Relaxed crystal structures

Cu2GaRhO4 (R-3m), relaxed in r2SCAN:
{"group": "R-3m", "cell": {"a": 3.02, "c": 34.308}, "sites": [["Rh", "3a", 0, 0, 0], ["Ga", "3b", 0, 0, 0.5], ["Cu", "6c", 0, 0, 0.2495], ["O", "6c", 0, 0, 0.1955], ["O", "6c", 0, 0, 0.3027]]}

Cu2CoRhO4 (R-3m), relaxed in r2SCAN:
{"group": "R-3m", "cell": {"a": 2.949, "c": 34.137}, "sites": [["Rh", "3a", 0, 0, 0], ["Co", "3b", 0, 0, 0.5], ["Cu", "6c", 0, 0, 0.2474], ["O", "6c", 0, 0, 0.1939], ["O", "6c", 0, 0, 0.3012]]}

Cu2CoRhO4 (P2/m), relaxed in r2SCAN:
{"group": "P2/m", "cell": {"a": 5.155, "b": 2.947, "c": 5.907, "beta": 107.11}, "sites": [["Rh", "1a", 0, 0, 0], ["Co", "1e", 0.5, 0.5, 0], ["Cu", "1g", 0.5, 0, 0.5], ["Cu", "1f", 0, 0.5, 0.5], ["O", "2m", 0.4066, 0, 0.1742], ["O", "2n", 0.8738, 0.5, 0.1776]]}

Cu2AlRhO4 (P2/m), relaxed in r2SCAN:
{"group": "P2/m", "cell": {"a": 5.163, "b": 2.95, "c": 5.922, "beta": 107.12}, "sites": [["Rh", "1a", 0, 0, 0], ["Al", "1e", 0.5, 0.5, 0], ["Cu", "1g", 0.5, 0, 0.5], ["Cu", "1f", 0, 0.5, 0.5], ["O", "2m", 0.4096, 0, 0.1739], ["O", "2n", 0.8694, 0.5, 0.1766]]}
